Relaxed crystal structures

K2AgAsCl6 (Fm-3m), relaxed in r2SCAN+rVV10:
{"group": "Fm-3m", "cell": {"a": 10.196}, "sites": [["K", "8c", 0.25, 0.25, 0.25], ["Ag", "4a", 0, 0, 0], ["As", "4b", 0.5, 0.5, 0.5], ["Cl", "24e", 0.2568, 0, 0]]}

Cs2AgGaCl6 (Fm-3m), relaxed in r2SCAN+rVV10:
{"group": "Fm-3m", "cell": {"a": 10.183}, "sites": [["Cs", "8c", 0.25, 0.25, 0.25], ["Ag", "4a", 0, 0, 0], ["Ga", "4b", 0.5, 0.5, 0.5], ["Cl", "24e", 0.2656, 0, 0]]}

CsAgSi2Cl6 (Fm-3m), relaxed in r2SCAN+rVV10:
{"group": "Fm-3m", "cell": {"a": 10.016}, "sites": [["Cs", "4a", 0, 0, 0], ["Ag", "4b", 0.5, 0.5, 0.5], ["Si", "8c", 0.25, 0.25, 0.25], ["Cl", "24d", 0, 0.25, 0.25]]}

K2AgAsCl6 (I4/m), relaxed in r2SCAN+rVV10:
{"group": "I4/m", "cell": {"a": 7.032, "c": 10.43}, "sites": [["As", "2a", 0, 0, 0], ["Ag", "2b", 0, 0, 0.5], ["K", "4d", 0, 0.5, 0.25], ["Cl", "4e", 0, 0, 0.2402], ["Cl", "8h", 0.3057, 0.1792, 0]]}

Rb2AgAsCl6 (Fm-3m), relaxed in r2SCAN+rVV10:
{"group": "Fm-3m", "cell": {"a": 10.243}, "sites": [["Rb", "8c", 0.25, 0.25, 0.25], ["Ag", "4a", 0, 0, 0], ["As", "4b", 0.5, 0.5, 0.5], ["Cl", "24e", 0.2572, 0, 0]]}

Rb2AgAsCl6 (I4/m), relaxed in r2SCAN+rVV10:
{"group": "I4/m", "cell": {"a": 7.187, "c": 10.358}, "sites": [["As", "2a", 0, 0, 0], ["Ag", "2b", 0, 0, 0.5], ["Rb", "4d", 0, 0.5, 0.25], ["Cl", "4e", 0, 0, 0.2413], ["Cl", "8h", 0.2772, 0.2083, 0]]}
